Relaxed crystal structures

Gd2Cr3O12 (Pba2), relaxed in r2SCAN:
{"group": "Pba2", "cell": {"a": 10.045, "b": 10.092, "c": 10.429}, "sites": [["Gd", "4c", 0.194, 0.4913, 0.7378], ["Gd", "4c", 0.4878, 0.306, 0.2657], ["Cr", "4c", 0.2104, 0.4851, 0.3587], ["Cr", "4c", 0.0051, 0.2118, 0.6437], ["Cr", "4c", 0.2384, 0.2391, 0.001], ["O", "4c", 0.1994, 0.4901, 0.5137], ["O", "4c", 0.4766, 0.296, 0.4904], ["O", "4c", 0.1305, 0.0067, 0.3139], ["O", "4c", 0.4919, 0.1302, 0.6925], ["O", "4c", 0.1563, 0.1646, 0.6754], ["O", "4c", 0.1667, 0.3374, 0.3112], ["O", "4c", 0.3963, 0.379, 0.7187], ["O", "4c", 0.3814, 0.0999, 0.2947], ["O", "4c", 0.1234, 0.174, 0.0922], ["O", "4c", 0.3069, 0.1236, 0.9127], ["O", "4c", 0.35, 0.3096, 0.0924], ["O", "4c", 0.1712, 0.3493, 0.9064]]}

Gd2Cr3O12 (C2/c), relaxed in r2SCAN:
{"group": "C2/c", "cell": {"a": 7.11, "b": 11.669, "c": 11.285, "beta": 108.66}, "sites": [["Gd", "8f", 0.1667, 0.1237, 0.0866], ["Cr", "4e", 0, 0.8772, 0.25], ["Cr", "8f", 0.1666, 0.3721, 0.5791], ["O", "8f", 0.0074, 0.4446, 0.8895], ["O", "8f", 0.0555, 0.2813, 0.4703], ["O", "8f", 0.1291, 0.1992, 0.8759], ["O", "8f", 0.1653, 0.0489, 0.4642], ["O", "8f", 0.1542, 0.0425, 0.7097], ["O", "8f", 0.2881, 0.308, 0.7099]]}

Gd4CuCr6O24 (P1), relaxed in r2SCAN:
{"group": "P1", "cell": {"a": 6.76, "b": 6.743, "c": 11.288, "alpha": 99.22, "beta": 100.69, "gamma": 115.91}, "sites": [["Gd", "1a", 0.043, 0.2904, 0.0866], ["Gd", "1a", 0.6803, 0.9405, 0.4104], ["Gd", "1a", 0.9444, 0.6968, 0.9136], ["Gd", "1a", 0.2671, 0.0295, 0.5822], ["Cr", "1a", 0.1151, 0.877, 0.2491], ["Cr", "1a", 0.854, 0.1073, 0.7483], ["Cr", "1a", 0.768, 0.524, 0.577], ["Cr", "1a", 0.4444, 0.1962, 0.9181], ["Cr", "1a", 0.1645, 0.4446, 0.4116], ["Cr", "1a", 0.5325, 0.7784, 0.0792], ["O", "1a", 0.5456, 0.4419, 0.8853], ["O", "1a", 0.52, 0.4236, 0.6052], ["O", "1a", 0.4569, 0.5291, 0.1173], ["O", "1a", 0.4057, 0.5428, 0.3747], ["O", "1a", 0.748, 0.3262, 0.4644], ["O", "1a", 0.6441, 0.227, 0.0428], ["O", "1a", 0.1956, 0.6454, 0.5256], ["O", "1a", 0.3229, 0.7403, 0.9651], ["O", "1a", 0.9035, 0.3094, 0.876], ["O", "1a", 0.647, 0.0599, 0.6223], ["O", "1a", 0.0592, 0.6612, 0.1184], ["O", "1a", 0.3203, 0.9297, 0.3829], ["O", "1a", 0.086, 0.1976, 0.454], ["O", "1a", 0.7796, 0.8817, 0.0377], ["O", "1a", 0.8524, 0.7719, 0.5346], ["O", "1a", 0.1948, 0.1053, 0.9565], ["O", "1a", 0.0883, 0.1812, 0.7079], ["O", "1a", 0.7809, 0.8699, 0.7862], ["O", "1a", 0.8655, 0.7757, 0.2894], ["O", "1a", 0.1972, 0.1171, 0.2064], ["O", "1a", 0.9564, 0.5751, 0.7073], ["O", "1a", 0.3963, 0.0068, 0.7922], ["O", "1a", -0.0375, 0.3907, 0.2809], ["O", "1a", 0.568, 0.9608, 0.206], ["Cu", "1a", 0.6917, 0.4422, 0.2036]]}

Gd2CrSiO8 (I-4m2), relaxed in r2SCAN:
{"group": "I-4m2", "cell": {"a": 7.123, "c": 6.209}, "sites": [["Gd", "2a", 0, 0, 0], ["Gd", "2c", 0, 0.5, 0.25], ["Si", "2b", 0, 0, 0.5], ["Cr", "2d", 0, 0.5, 0.75], ["O", "8i", 0.1786, 0, 0.6688], ["O", "8i", 0.3201, 0, 0.0879]]}

Gd4Cr4SiO20 (I41/a), relaxed in r2SCAN:
{"group": "I4_1/a", "origin": 1, "cell": {"a": 11.163, "c": 11.553}, "sites": [["Gd", "16f", 0.9068, 0.3028, 0.0071], ["Cr", "16f", 0.9016, 0.2946, 0.4971], ["Si", "4a", 0, 0, 0], ["O", "16f", 0.9972, 0.1262, 0.0752], ["O", "16f", 0.8998, 0.4205, 0.5675], ["O", "16f", 0.9026, 0.1827, 0.5844], ["O", "16f", 0.7729, 0.2897, 0.4232], ["O", "16f", 0.0283, 0.294, 0.4185]]}

Gd4Cr4SiO20 (I41/a), relaxed in r2SCAN:
{"group": "I4_1/a", "origin": 1, "cell": {"a": 11.147, "c": 11.679}, "sites": [["Gd", "16f", 0.0961, 0.297, 0.0023], ["Cr", "16f", 0.1008, 0.2896, 0.4904], ["Si", "4a", 0, 0, 0], ["O", "16f", 0.0797, 0.0991, 0.9263], ["O", "16f", 0.1752, 0.3974, 0.4209], ["O", "16f", 0.042, 0.1954, 0.4024], ["O", "16f", 0.9948, 0.3543, 0.5616], ["O", "16f", 0.2016, 0.2149, 0.5707]]}

Gd4Cr4SiO20 (I41/amd), relaxed in r2SCAN:
{"group": "I4_1/amd", "origin": 1, "cell": {"a": 7.146, "c": 31.305}, "sites": [["Gd", "8e", 0, 0, 0.2035], ["Gd", "8e", 0, 0, 0.404], ["Cr", "8e", 0, 0, 0.1004], ["Cr", "8e", 0, 0, 0.3015], ["Si", "4b", 0, 0, 0.5], ["O", "16h", 0, 0.1864, 0.0711], ["O", "16h", 0, 0.1773, 0.2698], ["O", "16h", 0, 0.1783, 0.4668], ["O", "16h", 0, 0.1803, 0.6648], ["O", "16h", 0, 0.1811, 0.8663]]}

Gd2CrSiO8 (I-4), relaxed in r2SCAN:
{"group": "I-4", "cell": {"a": 4.987, "c": 11.284}, "sites": [["Gd", "2b", 0, 0, 0.5], ["Gd", "2d", 0, 0.5, 0.75], ["Si", "2a", 0, 0, 0], ["Cr", "2c", 0, 0.5, 0.25], ["O", "8g", 0.2439, 0.135, 0.0794], ["O", "8g", 0.7515, 0.3699, 0.1731]]}

Gd4Cr4SiO20 (C2/m), relaxed in r2SCAN:
{"group": "C2/m", "cell": {"a": 19.969, "b": 7.139, "c": 14.457, "beta": 129.02}, "sites": [["Gd", "4i", 0.4328, 0, 0.8409], ["Gd", "4i", 0.8152, 0, 0.4054], ["Gd", "4i", 0.2232, 0, 0.0207], ["Gd", "4i", 0.6245, 0, 0.6282], ["Cr", "4i", 0.9309, 0, 0.3291], ["Cr", "4i", 0.7226, 0, 0.5212], ["Cr", "4i", 0.1283, 0, 0.1338], ["Cr", "4i", 0.5232, 0, 0.7237], ["Si", "4i", 0.3232, 0, 0.9251], ["O", "4i", 0.0346, 0, 0.4166], ["O", "4i", 0.8916, 0, 0.193], ["O", "8j", 0.893, 0.1813, 0.358], ["O", "4i", 0.4279, 0, -0.0029], ["O", "4i", 0.2872, 0, 0.7858], ["O", "8j", 0.2893, 0.1779, 0.9563], ["O", "4i", 0.8237, 0, 0.5911], ["O", "4i", 0.681, 0, 0.3804], ["O", "8j", 0.6911, 0.1822, 0.5569], ["O", "4i", 0.2359, 0, 0.2065], ["O", "4i", 0.0875, 0, 0.996], ["O", "8j", 0.1013, 0.1869, 0.1679], ["O", "4i", 0.6295, 0, 0.7971], ["O", "4i", 0.4843, 0, 0.5802], ["O", "8j", 0.4922, 0.178, 0.7551]]}

Gd2Cr3O12 (Fddd), relaxed in r2SCAN:
{"group": "Fddd", "origin": 1, "cell": {"a": 10.185, "b": 30.498, "c": 6.275}, "sites": [["Gd", "16f", 0, 0.3299, 0], ["Cr", "8b", 0, 0, 0.5], ["Cr", "16f", 0, 0.3357, 0.5], ["O", "32h", 0.9068, 0.0312, 0.3516], ["O", "32h", 0.9097, 0.3655, 0.3314], ["O", "32h", 0.088, 0.306, 0.3426]]}
